Relaxed crystal structures

SbAsSe3 (P21/c), relaxed in r2SCAN+D4:
{"group": "P2_1/n", "cell": {"a": 12.58, "b": 10.198, "c": 4.368, "beta": 89.13}, "sites": [["Sb", "4e", 0.2514, 0.1773, 0.8977], ["As", "4e", 0.4768, 0.3166, 0.3654], ["Se", "4e", 0.3971, 0.1105, 0.4914], ["Se", "4e", 0.3421, 0.4006, 0.0222], ["Se", "4e", 0.1109, 0.2941, 0.5444]]}

Sb2TeSe2 (R3m), relaxed in r2SCAN+D4:
{"group": "R3m", "cell": {"a": 4.118, "c": 29.869}, "sites": [["Sb", "3a", 0, 0, 0], ["Sb", "3a", 0, 0, 0.2104], ["Te", "3a", 0, 0, 0.3923], ["Se", "3a", 0, 0, 0.6045], ["Se", "3a", 0, 0, 0.8269]]}

BiSbS3 (Pnma), relaxed in r2SCAN+D4:
{"group": "Pnma", "cell": {"a": 11.577, "b": 3.902, "c": 11.165}, "sites": [["Sb", "4c", 0.0355, 0.25, 0.1784], ["Bi", "4c", 0.3452, 0.25, 0.9738], ["S", "4c", 0.0469, 0.25, 0.628], ["S", "4c", 0.2118, 0.25, 0.3079], ["S", "4c", 0.3767, 0.25, 0.5598]]}
